Relaxed structures from a DFT study of P on Se's site beside a vacancy of Se across the layer in free-standing monolayer 2H-WSe2

They can include metastable forms and reference structures, such as a clean host or a free molecule. Learned potentials proposed many of the starting structures, and made any amorphous part.

A slab (PSe70W36, charge -1), relaxed in r2SCAN+rVV10:
107
Lattice="19.7951 0 0 -9.8975 17.143 0 0 0 19" pbc="T T F"
Se 3.183 1.9 7.843
Se 6.562 1.9 7.797
Se 9.897 1.901 7.789
Se 13.233 1.9 7.797
Se 16.612 1.9 7.843
Se -1.588 4.663 7.843
Se 1.588 4.662 7.843
Se 4.921 4.745 7.792
Se 14.874 4.745 7.792
Se 8.239 4.754 7.781
Se 11.556 4.754 7.781
Se -3.278 7.589 7.797
Se 0 7.573 7.817
Se 3.278 7.588 7.797
Se 6.587 7.614 7.781
Se 9.897 7.618 7.775
Se 13.208 7.614 7.781
Se -4.946 10.477 7.789
Se -1.647 10.464 7.799
Se 1.647 10.464 7.799
Se 4.946 10.477 7.789
Se 8.246 10.487 7.781
Se 11.549 10.487 7.781
Se -3.308 13.34 7.798
Se 0 13.332 7.798
Se 3.308 13.34 7.799
Se -6.614 13.365 7.797
Se 6.614 13.365 7.797
Se 9.898 13.364 7.792
Se -4.988 16.212 7.817
Se -1.661 16.193 7.799
Se 1.661 16.193 7.798
Se 4.987 16.212 7.816
Se -8.303 16.292 7.843
Se 8.303 16.292 7.843
W 8.237 2.852 9.448
W 11.558 2.852 9.448
W 6.588 5.707 9.445
W 9.897 5.711 9.439
W 13.207 5.707 9.445
W -4.939 8.563 9.448
W 4.939 8.563 9.449
W 8.246 8.572 9.439
W 11.549 8.572 9.439
W -6.6 11.44 9.448
W 6.6 11.44 9.448
W 9.898 11.44 9.445
W 3.266 0.018 9.503
W 6.584 0.002 9.465
W 9.898 -0.001 9.456
W 13.211 0.002 9.465
W 16.529 0.018 9.503
W 4.914 2.855 9.466
W 14.881 2.855 9.466
W -3.281 5.683 9.466
W 0 5.675 9.503
W 3.281 5.683 9.466
W -1.645 8.556 9.465
W 1.645 8.556 9.465
W -3.3 11.427 9.456
W 0 11.424 9.46
W 3.3 11.427 9.456
W -8.265 14.316 9.466
W -4.959 14.296 9.465
W -1.652 14.286 9.46
W 1.652 14.286 9.46
W 4.959 14.296 9.465
W 8.265 14.315 9.466
W 0 0.162 9.553
W -1.509 2.775 9.553
W 1.508 2.775 9.554
Se 6.583 1.911 11.121
Se 9.898 1.909 11.111
Se 13.212 1.911 11.121
Se 4.942 4.757 11.12
Se 8.245 4.761 11.105
Se 11.549 4.761 11.105
Se 14.853 4.757 11.12
Se -3.297 7.601 11.121
Se 0 7.609 11.139
Se 3.297 7.601 11.121
Se 6.597 7.616 11.105
Se 9.897 7.618 11.1
Se 13.198 7.616 11.105
Se -4.953 10.473 11.111
Se -1.652 10.471 11.122
Se 1.652 10.471 11.122
Se 4.953 10.473 11.111
Se 8.249 10.477 11.105
Se 11.546 10.477 11.105
Se -6.612 13.343 11.121
Se -3.304 13.332 11.122
Se 0 13.332 11.123
Se 3.304 13.333 11.122
Se 6.612 13.343 11.121
Se 9.898 13.34 11.12
Se -4.957 16.194 11.139
Se -1.652 16.194 11.122
Se 1.652 16.194 11.122
Se 4.957 16.194 11.139
P -0.001 1.904 11.225
Se 3.251 1.926 11.164
Se 16.544 1.926 11.164
Se -1.645 4.708 11.164
Se 1.645 4.708 11.165
Se -8.291 16.22 11.164
Se 8.291 16.22 11.164

A slab (PSe70W36, charge -1), relaxed in HSE06:
107
Lattice="19.7233 0 0 -9.8616 17.0809 0 0 0 19" pbc="T T F"
Se 3.175 1.893 7.848
Se 6.539 1.895 7.807
Se 9.861 1.895 7.799
Se 13.184 1.895 7.805
Se 16.548 1.892 7.846
Se -1.583 4.651 7.848
Se 1.584 4.651 7.848
Se 4.905 4.73 7.801
Se 8.209 4.738 7.791
Se 11.514 4.738 7.791
Se 14.818 4.73 7.8
Se 0 7.548 7.826
Se -3.267 7.563 7.806
Se 3.267 7.562 7.807
Se 6.564 7.587 7.791
Se 9.862 7.592 7.785
Se 13.159 7.587 7.791
Se -4.928 10.44 7.799
Se -1.641 10.427 7.809
Se 1.641 10.427 7.809
Se 4.928 10.439 7.799
Se 8.216 10.449 7.791
Se 11.507 10.449 7.791
Se -6.589 13.317 7.807
Se -3.296 13.293 7.809
Se 0 13.285 7.808
Se 3.296 13.293 7.809
Se 6.589 13.317 7.806
Se 9.862 13.314 7.8
Se -1.655 16.135 7.809
Se 1.654 16.135 7.808
Se -8.27 16.231 7.848
Se -4.968 16.154 7.826
Se 4.968 16.153 7.825
Se 8.27 16.23 7.847
W 9.862 5.691 9.446
W 8.216 8.541 9.446
W 11.507 8.541 9.446
W 3.255 0.018 9.507
W 6.56 0.003 9.471
W 9.862 0.001 9.462
W 13.163 0.003 9.47
W 16.468 0.018 9.506
W 4.896 2.847 9.472
W 8.207 2.843 9.455
W 11.516 2.843 9.454
W 14.827 2.846 9.47
W -3.27 5.663 9.471
W 0.001 5.655 9.507
W 3.27 5.663 9.472
W 6.565 5.688 9.452
W 13.159 5.688 9.451
W -4.922 8.533 9.455
W -1.639 8.526 9.471
W 1.639 8.526 9.472
W 4.922 8.533 9.455
W -6.577 11.398 9.455
W -3.288 11.387 9.463
W 0 11.384 9.468
W 3.288 11.387 9.463
W 6.577 11.399 9.455
W 9.862 11.399 9.452
W -4.941 14.245 9.471
W -1.647 14.236 9.467
W 1.647 14.236 9.467
W 4.941 14.245 9.471
W -8.236 14.264 9.471
W 8.236 14.263 9.471
W -0.001 0.153 9.552
W -1.511 2.77 9.551
W 1.511 2.77 9.552
Se 6.558 1.905 11.123
Se 9.862 1.903 11.114
Se 13.165 1.905 11.122
Se 4.925 4.741 11.123
Se 8.216 4.745 11.108
Se 11.508 4.745 11.108
Se 14.799 4.74 11.122
Se -3.286 7.573 11.123
Se 0 7.581 11.142
Se 3.286 7.573 11.124
Se 6.574 7.589 11.109
Se 9.862 7.591 11.104
Se 13.15 7.589 11.108
Se -4.936 10.435 11.115
Se -1.646 10.433 11.125
Se 1.646 10.434 11.126
Se 4.936 10.435 11.115
Se 8.22 10.44 11.108
Se 11.504 10.44 11.108
Se -6.589 13.296 11.123
Se -3.292 13.285 11.125
Se 0 13.285 11.126
Se 3.293 13.285 11.125
Se 6.589 13.296 11.123
Se 9.861 13.292 11.122
Se -4.939 16.137 11.142
Se -1.646 16.136 11.125
Se 1.647 16.136 11.125
Se 4.939 16.137 11.141
P -0.001 1.898 11.215
Se 3.238 1.921 11.165
Se 16.485 1.921 11.163
Se -1.639 4.69 11.164
Se 1.639 4.69 11.165
Se -8.263 16.163 11.164
Se 8.262 16.162 11.164

A slab (PSe70W36, charge -2, net moment 1 μB), relaxed in r2SCAN+rVV10:
107
Lattice="19.7951 0 0 -9.8975 17.143 0 0 0 19" pbc="T T F"
Se 3.182 1.871 7.831
Se 6.561 1.893 7.794
Se 9.899 1.9 7.79
Se 13.237 1.905 7.804
Se 1.567 4.641 7.847
Se -1.606 4.682 7.846
Se 4.909 4.737 7.786
Se 14.873 4.748 7.813
Se 8.235 4.75 7.778
Se 11.557 4.755 7.786
Se -3.282 7.592 7.808
Se -0.006 7.574 7.82
Se 3.269 7.585 7.788
Se 6.583 7.611 7.775
Se 9.897 7.618 7.776
Se 13.207 7.615 7.789
Se -4.945 10.477 7.795
Se -1.647 10.464 7.801
Se 1.646 10.466 7.793
Se 4.946 10.478 7.782
Se 8.247 10.489 7.779
Se 11.551 10.488 7.784
Se -3.304 13.338 7.802
Se 0.002 13.333 7.796
Se 3.311 13.345 7.792
Se -6.607 13.362 7.803
Se 6.619 13.373 7.794
Se 9.901 13.369 7.8
Se -4.976 16.202 7.82
Se -1.655 16.19 7.798
Se 1.666 16.196 7.797
Se 4.998 16.221 7.82
Se -8.27 16.277 7.828
Se 16.619 1.928 7.867
Se 8.338 16.309 7.866
W 8.233 2.848 9.445
W 6.58 5.702 9.437
W 9.892 5.709 9.438
W 4.932 8.561 9.439
W 8.241 8.571 9.434
W 11.547 8.573 9.442
W 3.3 11.43 9.449
W 6.599 11.443 9.443
W 9.899 11.44 9.446
W 13.213 0.003 9.467
W 16.532 0.03 9.509
W 1.486 2.719 9.531
W 4.91 2.846 9.46
W 11.556 2.851 9.452
W 14.874 2.858 9.486
W -3.285 5.698 9.487
W -0.02 5.683 9.51
W 3.271 5.681 9.46
W 13.202 5.712 9.456
W -4.942 8.568 9.457
W -1.645 8.563 9.471
W 1.643 8.56 9.461
W -6.598 11.438 9.454
W -3.296 11.428 9.461
W 0.002 11.426 9.459
W -8.253 14.311 9.474
W -4.949 14.291 9.472
W -1.647 14.285 9.462
W 1.656 14.288 9.457
W 4.961 14.298 9.461
W 8.266 14.317 9.473
W -6.617 17.138 9.51
W -3.307 17.139 9.466
W 0.004 17.141 9.455
W 0.08 0.143 9.569
W -1.551 2.847 9.602
Se 6.578 1.909 11.119
Se 9.893 1.908 11.11
Se 13.203 1.908 11.129
Se 1.635 4.692 11.146
Se 4.931 4.752 11.109
Se 8.236 4.759 11.099
Se 11.54 4.761 11.108
Se 14.843 4.763 11.137
Se -3.3 7.617 11.133
Se 0.005 7.614 11.142
Se 3.292 7.596 11.114
Se 6.589 7.612 11.095
Se 9.889 7.618 11.098
Se 13.192 7.621 11.112
Se -4.952 10.476 11.117
Se -1.646 10.476 11.126
Se 1.656 10.473 11.118
Se 4.952 10.471 11.102
Se 8.244 10.477 11.099
Se 11.543 10.478 11.108
Se -6.604 13.337 11.128
Se -3.295 13.331 11.127
Se 0.007 13.333 11.121
Se 3.308 13.333 11.116
Se 6.611 13.344 11.119
Se 9.897 13.339 11.122
Se -4.943 16.189 11.149
Se -1.645 16.192 11.123
Se 1.656 16.192 11.121
Se 4.964 16.196 11.137
P -0.02 1.902 11.225
Se 3.247 1.921 11.155
Se 16.518 1.917 11.192
Se -1.655 4.757 11.205
Se -8.265 16.197 11.188
Se 8.293 16.224 11.164

A slab (PSe70W36, charge +1, net moment 2 μB), relaxed in HSE06:
107
Lattice="19.7233 0 0 -9.8616 17.0809 0 0 0 19" pbc="T T F"
Se 6.552 1.893 7.818
Se 9.859 1.894 7.811
Se 13.174 1.897 7.819
Se 4.909 4.732 7.818
Se 8.212 4.742 7.802
Se 11.513 4.738 7.802
Se 14.811 4.732 7.82
Se -3.271 7.572 7.817
Se -0.002 7.55 7.844
Se 3.273 7.574 7.818
Se 6.569 7.587 7.802
Se 9.859 7.59 7.797
Se 13.156 7.591 7.802
Se -4.93 10.439 7.811
Se -1.641 10.431 7.821
Se 1.643 10.427 7.82
Se 4.926 10.439 7.811
Se 8.217 10.448 7.803
Se 11.508 10.445 7.803
Se -6.583 13.309 7.818
Se -3.293 13.291 7.821
Se -0.002 13.284 7.821
Se 3.295 13.294 7.821
Se 6.586 13.306 7.819
Se 9.859 13.308 7.82
Se -1.653 16.137 7.821
Se 1.655 16.133 7.821
Se -4.968 16.151 7.845
Se 4.966 16.152 7.848
Se 3.207 1.894 7.855
Se 16.522 1.892 7.858
Se -1.6 4.679 7.859
Se 1.601 4.675 7.855
Se -8.253 16.202 7.86
Se 8.257 16.208 7.858
W 3.253 0.023 9.526
W 6.563 0.003 9.488
W 9.865 -0.001 9.478
W 13.156 0.009 9.488
W 16.473 0.02 9.528
W 4.914 2.84 9.487
W 8.211 2.849 9.47
W 11.509 2.844 9.47
W 14.816 2.839 9.489
W -3.275 5.68 9.488
W 0.003 5.652 9.525
W 3.273 5.682 9.487
W 6.567 5.689 9.466
W 9.864 5.691 9.46
W 13.152 5.694 9.467
W -4.923 8.534 9.47
W -1.645 8.533 9.487
W 1.642 8.528 9.487
W 4.929 8.534 9.47
W 8.216 8.544 9.46
W 11.504 8.539 9.46
W -6.577 11.396 9.47
W -3.29 11.385 9.477
W 0.003 11.383 9.482
W 3.287 11.39 9.477
W 6.574 11.391 9.47
W 9.864 11.39 9.467
W -4.937 14.237 9.487
W -1.646 14.239 9.482
W 1.644 14.234 9.482
W 4.943 14.236 9.488
W -8.224 14.25 9.488
W 8.222 14.258 9.49
W 0.002 0.031 9.58
W -1.617 2.833 9.579
W 1.608 2.825 9.568
P -0.004 1.896 10.997
Se 6.574 1.904 11.144
Se 9.859 1.902 11.132
Se 13.151 1.907 11.144
Se 4.931 4.745 11.138
Se 8.219 4.749 11.126
Se 11.506 4.746 11.127
Se 14.788 4.746 11.138
Se -3.291 7.586 11.144
Se 3.293 7.588 11.143
Se 6.578 7.589 11.126
Se 9.859 7.59 11.121
Se 13.147 7.593 11.126
Se -4.937 10.435 11.132
Se -1.646 10.439 11.143
Se 1.648 10.435 11.143
Se 4.933 10.434 11.132
Se 8.22 10.438 11.127
Se 11.505 10.434 11.127
Se -6.58 13.285 11.145
Se -3.288 13.282 11.143
Se -0.002 13.284 11.143
Se 3.29 13.285 11.144
Se 6.583 13.281 11.145
Se 9.86 13.28 11.138
Se -1.644 16.137 11.143
Se 1.646 16.133 11.144
Se 3.279 1.921 11.195
Se 16.443 1.917 11.202
Se -1.658 4.734 11.199
Se 1.66 4.725 11.194
Se -0.002 7.587 11.156
Se -8.235 16.123 11.199
Se -4.936 16.132 11.157
Se 4.932 16.133 11.155
Se 8.238 16.127 11.203

A slab (PSe70W36, net moment 1 μB), relaxed in HSE06:
107
Lattice="19.7233 0 0 -9.8616 17.0809 0 0 0 19" pbc="T T F"
Se 6.55 1.894 7.822
Se 9.862 1.894 7.814
Se 13.173 1.894 7.822
Se 4.911 4.733 7.823
Se 8.212 4.739 7.804
Se 11.512 4.739 7.804
Se 14.813 4.733 7.823
Se -3.272 7.572 7.822
Se 3.272 7.572 7.822
Se 6.567 7.588 7.804
Se 9.862 7.591 7.799
Se 13.157 7.588 7.804
Se -4.928 10.44 7.814
Se -1.641 10.428 7.825
Se 1.641 10.428 7.825
Se 4.928 10.44 7.814
Se 8.217 10.446 7.804
Se 11.507 10.446 7.804
Se -6.583 13.307 7.822
Se -3.294 13.292 7.824
Se 0 13.285 7.825
Se 3.294 13.292 7.825
Se 6.583 13.307 7.822
Se 9.862 13.308 7.823
Se -1.654 16.134 7.824
Se 1.654 16.134 7.825
Se 3.205 1.893 7.863
Se 16.518 1.893 7.864
Se -1.599 4.675 7.864
Se 1.599 4.675 7.864
Se 0 7.549 7.85
Se -8.255 16.205 7.863
Se -4.967 16.153 7.85
Se 4.967 16.153 7.85
Se 8.256 16.205 7.864
W 3.251 0.02 9.531
W 6.566 0.005 9.49
W 9.862 0 9.479
W 13.157 0.005 9.49
W 16.472 0.02 9.531
W 4.912 2.841 9.491
W 8.211 2.846 9.471
W 11.512 2.846 9.471
W 14.811 2.841 9.491
W -3.273 5.68 9.491
W 0 5.652 9.531
W 3.273 5.68 9.491
W 6.571 5.691 9.468
W 9.862 5.692 9.461
W 13.152 5.691 9.468
W -4.927 8.535 9.471
W -1.644 8.53 9.49
W 1.644 8.53 9.49
W 4.927 8.535 9.471
W 8.217 8.541 9.461
W 11.507 8.541 9.461
W -6.577 11.393 9.471
W -3.287 11.387 9.479
W 0 11.383 9.484
W 3.287 11.387 9.479
W 6.577 11.393 9.471
W 9.862 11.391 9.468
W -4.94 14.238 9.49
W -1.647 14.236 9.484
W 1.647 14.236 9.484
W 4.94 14.238 9.49
W -8.223 14.253 9.491
W 8.223 14.253 9.491
W 0 0.038 9.58
W -1.611 2.827 9.58
W 1.61 2.827 9.58
P -0.001 1.898 11.004
Se 6.574 1.905 11.145
Se 9.862 1.903 11.132
Se 13.149 1.905 11.145
Se 4.935 4.747 11.139
Se 8.219 4.747 11.126
Se 11.504 4.747 11.126
Se 14.788 4.747 11.139
Se -3.293 7.587 11.145
Se 3.293 7.587 11.145
Se 6.578 7.591 11.126
Se 9.862 7.591 11.12
Se 13.146 7.591 11.126
Se -4.936 10.435 11.132
Se -1.646 10.436 11.144
Se 1.646 10.436 11.144
Se 4.936 10.435 11.132
Se 8.22 10.435 11.126
Se 11.503 10.435 11.126
Se -6.581 13.282 11.145
Se -3.29 13.283 11.144
Se 0 13.285 11.143
Se 3.29 13.283 11.144
Se 6.581 13.282 11.145
Se 9.862 13.28 11.139
Se -1.644 16.135 11.144
Se 1.644 16.135 11.144
Se 3.282 1.92 11.2
Se 16.441 1.919 11.201
Se -1.66 4.729 11.201
Se 1.66 4.729 11.201
Se 0 7.588 11.158
Se -8.239 16.125 11.201
Se -4.934 16.133 11.158
Se 4.934 16.133 11.158
Se 8.239 16.125 11.2

A slab (PSe70W36, net moment 1 μB), relaxed in HSE06:
107
Lattice="19.7233 0 0 -9.8616 17.0809 0 0 0 19" pbc="T T F"
Se 3.282 1.886 7.811
Se 6.58 1.891 7.801
Se 9.862 1.891 7.798
Se 13.143 1.891 7.802
Se 16.44 1.887 7.813
Se -1.637 4.7 7.838
Se 1.637 4.698 7.838
Se 4.923 4.735 7.824
Se 8.217 4.742 7.789
Se 11.507 4.742 7.79
Se 14.801 4.734 7.826
Se -3.284 7.583 7.801
Se 0 7.556 7.834
Se 3.284 7.583 7.8
Se 6.572 7.588 7.787
Se 9.862 7.592 7.784
Se 13.152 7.588 7.788
Se -4.928 10.439 7.793
Se -1.641 10.428 7.798
Se 1.641 10.428 7.798
Se 4.928 10.439 7.792
Se 8.217 10.443 7.78
Se 11.507 10.443 7.78
Se -6.57 13.295 7.79
Se -3.287 13.287 7.798
Se 0 13.281 7.802
Se 3.287 13.287 7.798
Se 6.571 13.295 7.79
Se 9.862 13.304 7.801
Se -4.947 16.145 7.833
Se -1.646 16.129 7.802
Se 1.646 16.129 7.802
Se 4.947 16.145 7.834
Se -8.22 16.179 7.813
Se 8.222 16.179 7.815
W 9.862 5.693 9.448
W 8.217 8.545 9.443
W 11.506 8.545 9.443
W -6.578 11.392 9.448
W 6.578 11.392 9.448
W 9.862 11.387 9.443
W 3.269 0.022 9.503
W 6.587 0.004 9.472
W 13.137 0.004 9.473
W 16.455 0.021 9.504
W 4.952 2.82 9.478
W 8.222 2.847 9.458
W 11.501 2.847 9.458
W 14.77 2.82 9.48
W -3.28 5.709 9.484
W 0.001 5.657 9.506
W 3.281 5.708 9.482
W 6.585 5.697 9.456
W 13.139 5.697 9.457
W -1.653 8.537 9.469
W 1.653 8.537 9.468
W 4.933 8.539 9.453
W 14.79 8.54 9.454
W -3.284 11.387 9.456
W 0 11.38 9.46
W 3.284 11.387 9.456
W -8.201 14.246 9.458
W -4.932 14.225 9.465
W -1.645 14.231 9.462
W 1.645 14.231 9.462
W 4.932 14.224 9.465
W 8.201 14.246 9.458
W 9.865 16.997 9.524
W 0 17.073 9.462
W 1.815 2.885 9.572
W 17.903 2.892 9.574
P -0.002 1.932 10.576
Se 6.606 1.896 11.137
Se 9.861 1.896 11.119
Se 13.117 1.895 11.138
Se 8.226 4.749 11.117
Se 11.497 4.749 11.117
Se 4.949 4.75 11.121
Se 14.775 4.751 11.122
Se -3.302 7.609 11.135
Se 0.001 7.593 11.127
Se 3.302 7.607 11.134
Se 6.583 7.598 11.112
Se 9.862 7.597 11.103
Se 13.141 7.598 11.113
Se -4.936 10.441 11.11
Se -1.645 10.438 11.124
Se 1.646 10.438 11.123
Se 4.937 10.44 11.11
Se 8.221 10.44 11.106
Se 11.502 10.44 11.106
Se -6.575 13.276 11.123
Se -3.285 13.278 11.124
Se 0 13.279 11.12
Se 3.286 13.278 11.124
Se 6.575 13.275 11.123
Se 9.862 13.283 11.102
Se -4.922 16.123 11.129
Se -1.638 16.124 11.129
Se 1.637 16.124 11.13
Se 4.923 16.122 11.129
Se 3.364 1.893 11.218
Se 16.356 1.89 11.22
Se -1.668 4.79 11.2
Se 1.67 4.785 11.197
Se -8.219 16.107 11.175
Se 8.222 16.107 11.173

A slab (PSe70W36, charge -1), relaxed in HSE06:
107
Lattice="19.7233 0 0 -9.8616 17.0809 0 0 0 19" pbc="T T F"
Se 3.176 1.892 7.847
Se 6.54 1.894 7.807
Se 9.862 1.895 7.801
Se 13.184 1.894 7.807
Se 16.547 1.892 7.847
Se -1.583 4.651 7.847
Se 1.583 4.651 7.847
Se 4.906 4.73 7.801
Se 8.209 4.738 7.792
Se 11.514 4.738 7.792
Se 14.818 4.73 7.801
Se 0 7.549 7.827
Se -3.267 7.563 7.807
Se 3.267 7.563 7.807
Se 6.564 7.587 7.792
Se 9.862 7.591 7.787
Se 13.159 7.587 7.792
Se -4.928 10.44 7.801
Se -1.641 10.427 7.811
Se 1.641 10.427 7.811
Se 4.928 10.44 7.801
Se 8.216 10.449 7.792
Se 11.507 10.449 7.792
Se -6.589 13.317 7.807
Se -3.295 13.293 7.811
Se 0 13.285 7.811
Se 3.295 13.293 7.811
Se 6.589 13.317 7.808
Se 9.862 13.314 7.801
Se -1.654 16.135 7.811
Se 1.654 16.135 7.811
Se -8.269 16.231 7.847
Se -4.968 16.153 7.827
Se 4.968 16.153 7.827
Se 8.269 16.231 7.847
W 9.862 5.691 9.447
W 8.216 8.541 9.447
W 11.507 8.541 9.447
W 3.254 0.019 9.506
W 6.56 0.003 9.472
W 9.862 0 9.464
W 13.163 0.003 9.472
W 16.469 0.019 9.507
W 4.896 2.846 9.471
W 8.207 2.843 9.456
W 11.516 2.843 9.456
W 14.827 2.846 9.471
W -3.27 5.663 9.471
W 0 5.656 9.506
W 3.27 5.663 9.471
W 6.565 5.688 9.452
W 13.159 5.688 9.452
W -4.922 8.532 9.456
W -1.639 8.526 9.472
W 1.639 8.526 9.472
W 4.922 8.532 9.456
W -6.577 11.399 9.456
W -3.288 11.387 9.464
W 0 11.384 9.469
W 3.288 11.387 9.465
W 6.577 11.398 9.456
W 9.862 11.398 9.453
W -4.941 14.245 9.472
W -1.647 14.236 9.469
W 1.647 14.236 9.469
W 4.941 14.244 9.472
W -8.235 14.264 9.471
W 8.235 14.264 9.471
W 0 0.154 9.551
W -1.51 2.77 9.551
W 1.51 2.769 9.55
Se 6.558 1.905 11.124
Se 9.862 1.903 11.115
Se 13.166 1.905 11.124
Se 4.924 4.74 11.122
Se 8.216 4.745 11.109
Se 11.508 4.745 11.109
Se 14.799 4.741 11.122
Se -3.286 7.573 11.124
Se 0 7.58 11.141
Se 3.285 7.573 11.124
Se 6.574 7.589 11.109
Se 9.862 7.591 11.105
Se 13.15 7.589 11.109
Se -4.936 10.435 11.116
Se -1.646 10.433 11.127
Se 1.646 10.433 11.127
Se 4.936 10.435 11.116
Se 8.22 10.44 11.109
Se 11.504 10.44 11.109
Se -6.589 13.296 11.124
Se -3.293 13.285 11.127
Se 0 13.285 11.128
Se 3.293 13.285 11.127
Se 6.589 13.296 11.124
Se 9.862 13.293 11.122
Se -4.94 16.137 11.141
Se -1.647 16.137 11.127
Se 1.647 16.137 11.127
Se 4.94 16.137 11.142
P 0 1.898 11.213
Se 3.237 1.921 11.163
Se 16.487 1.921 11.163
Se -1.639 4.689 11.163
Se 1.639 4.689 11.163
Se -8.263 16.164 11.163
Se 8.263 16.164 11.163

A slab (PSe70W36, charge +1), relaxed in rev-vdW-DF2:
107
Lattice="19.8263 0 0 -9.9132 17.1701 0 0 0 19" pbc="T T F"
Se 3.273 1.905 7.807
Se 6.607 1.906 7.786
Se 9.914 1.905 7.786
Se 13.22 1.905 7.787
Se 16.553 1.904 7.808
Se -1.634 4.744 7.808
Se 1.633 4.744 7.807
Se 4.949 4.765 7.802
Se 8.26 4.769 7.776
Se 11.567 4.768 7.776
Se 14.877 4.765 7.803
Se -3.302 7.631 7.787
Se 0 7.598 7.826
Se 3.302 7.631 7.787
Se 6.607 7.631 7.776
Se 9.913 7.631 7.775
Se 13.219 7.63 7.776
Se -4.954 10.494 7.786
Se -1.65 10.487 7.791
Se 1.65 10.487 7.792
Se 4.954 10.495 7.787
Se 8.261 10.494 7.776
Se 11.565 10.494 7.776
Se -6.608 13.357 7.786
Se -3.308 13.359 7.791
Se 0 13.355 7.796
Se 3.308 13.36 7.792
Se 6.608 13.357 7.787
Se 9.913 13.363 7.803
Se -8.274 16.245 7.807
Se -4.985 16.233 7.825
Se -1.658 16.217 7.791
Se 1.658 16.217 7.792
Se 4.986 16.233 7.827
Se 8.273 16.245 7.808
W 3.259 0.026 9.512
W 6.612 0.011 9.479
W 13.214 0.01 9.48
W 16.567 0.026 9.513
W 4.963 2.845 9.478
W 14.864 2.845 9.479
W 8.26 2.865 9.464
W 11.567 2.865 9.465
W -3.293 5.737 9.479
W 0 5.672 9.512
W 3.293 5.737 9.478
W 6.616 5.728 9.463
W 9.913 5.722 9.457
W 13.21 5.728 9.463
W -1.663 8.583 9.479
W 1.663 8.583 9.479
W 4.959 8.582 9.464
W 8.26 8.586 9.457
W 11.566 8.586 9.457
W 14.867 8.582 9.465
W -3.302 11.448 9.47
W 0 11.442 9.474
W 3.302 11.448 9.471
W 6.613 11.446 9.465
W 9.913 11.438 9.463
W 13.214 11.446 9.464
W -8.243 14.312 9.478
W -4.964 14.3 9.479
W -1.656 14.311 9.474
W 1.656 14.311 9.475
W 4.964 14.3 9.48
W 8.243 14.311 9.479
W 0 17.168 9.471
W 1.765 2.927 9.553
W 18.062 2.926 9.554
W 9.913 17.041 9.554
P 0 1.908 10.608
Se 9.913 1.912 11.145
Se 4.968 4.776 11.144
Se 8.266 4.774 11.145
Se 11.56 4.774 11.145
Se 14.859 4.776 11.145
Se 6.615 7.633 11.145
Se 9.913 7.631 11.137
Se 13.211 7.633 11.145
Se -4.96 10.491 11.145
Se 4.96 10.491 11.146
Se 8.263 10.486 11.145
Se 11.564 10.486 11.145
Se 9.913 13.342 11.144
Se 3.343 1.922 11.224
Se 6.626 1.914 11.161
Se 13.2 1.914 11.162
Se 16.483 1.923 11.225
Se -1.684 4.796 11.224
Se 1.684 4.796 11.224
Se -3.318 7.643 11.162
Se 0 7.629 11.154
Se 3.318 7.643 11.162
Se -1.654 10.494 11.158
Se 1.654 10.494 11.158
Se -6.605 13.337 11.161
Se 6.605 13.337 11.162
Se -3.304 13.353 11.157
Se 0 13.354 11.153
Se 3.304 13.353 11.158
Se -8.254 16.175 11.224
Se -4.958 16.217 11.154
Se -1.651 16.217 11.157
Se 1.65 16.217 11.158
Se 4.958 16.217 11.155
Se 8.255 16.175 11.224

A slab (PSe70W36, net moment 1 μB), relaxed in rev-vdW-DF2:
107
Lattice="19.8263 0 0 -9.9132 17.1701 0 0 0 19" pbc="T T F"
Se 3.219 1.905 7.846
Se 6.584 1.905 7.8
Se 9.913 1.905 7.792
Se 13.242 1.905 7.799
Se 16.608 1.905 7.844
Se -1.607 4.697 7.845
Se 1.607 4.695 7.847
Se 4.935 4.757 7.804
Se 8.254 4.764 7.784
Se 11.572 4.764 7.783
Se 14.891 4.758 7.803
Se -3.29 7.611 7.799
Se 0 7.587 7.828
Se 3.29 7.61 7.8
Se 6.601 7.627 7.783
Se 9.913 7.631 7.778
Se 13.225 7.627 7.783
Se -4.954 10.494 7.792
Se -1.65 10.482 7.801
Se 1.65 10.482 7.801
Se 4.954 10.494 7.792
Se 8.26 10.501 7.783
Se 11.566 10.501 7.783
Se -6.619 13.377 7.8
Se -3.312 13.362 7.801
Se 0 13.354 7.801
Se 3.312 13.361 7.801
Se 6.619 13.377 7.799
Se 9.913 13.379 7.803
Se -4.994 16.238 7.829
Se -1.663 16.219 7.802
Se 1.662 16.219 7.801
Se 4.994 16.238 7.827
Se -8.301 16.292 7.845
Se 8.303 16.292 7.845
W 3.268 0.021 9.531
W 6.601 0.006 9.488
W 9.914 -0.001 9.476
W 13.225 0.006 9.486
W 16.558 0.021 9.529
W 4.938 2.854 9.491
W 8.254 2.86 9.47
W 11.573 2.861 9.469
W 14.888 2.854 9.489
W -3.289 5.711 9.49
W -0.001 5.682 9.531
W 3.289 5.711 9.491
W 6.605 5.721 9.468
W 9.913 5.721 9.459
W 13.221 5.721 9.467
W -4.952 8.579 9.469
W -1.654 8.575 9.487
W 1.654 8.575 9.487
W 4.952 8.579 9.469
W 8.259 8.586 9.459
W 11.567 8.586 9.459
W -3.304 11.447 9.476
W 0 11.443 9.48
W 3.304 11.446 9.476
W -6.611 11.453 9.469
W 6.611 11.453 9.469
W 9.913 11.451 9.467
W -8.264 14.328 9.49
W -4.966 14.312 9.487
W -1.656 14.31 9.481
W 1.656 14.31 9.48
W 4.966 14.312 9.486
W 8.264 14.327 9.489
W 0 0.043 9.584
W -1.614 2.84 9.582
W 1.616 2.839 9.585
P 0 1.908 11.031
Se 9.914 1.912 11.149
Se 8.263 4.772 11.145
Se 11.564 4.772 11.144
Se 6.612 7.631 11.145
Se 9.913 7.631 11.138
Se 13.215 7.631 11.144
Se -4.961 10.49 11.149
Se 4.961 10.49 11.149
Se 8.262 10.49 11.144
Se 11.564 10.49 11.144
Se 3.302 1.926 11.222
Se 6.61 1.914 11.165
Se 13.218 1.914 11.162
Se 16.526 1.927 11.218
Se -1.667 4.756 11.22
Se 1.667 4.757 11.22
Se 4.96 4.771 11.158
Se 14.866 4.771 11.157
Se -3.31 7.628 11.163
Se 0 7.629 11.175
Se 3.31 7.628 11.164
Se -1.654 10.491 11.16
Se 1.655 10.491 11.161
Se 9.913 13.35 11.157
Se -6.615 13.351 11.163
Se -3.307 13.353 11.161
Se 0 13.354 11.159
Se 3.307 13.353 11.16
Se 6.614 13.351 11.163
Se -8.279 16.208 11.22
Se -4.958 16.216 11.176
Se -1.652 16.218 11.161
Se 1.653 16.218 11.16
Se 4.958 16.217 11.174
Se 8.278 16.208 11.219
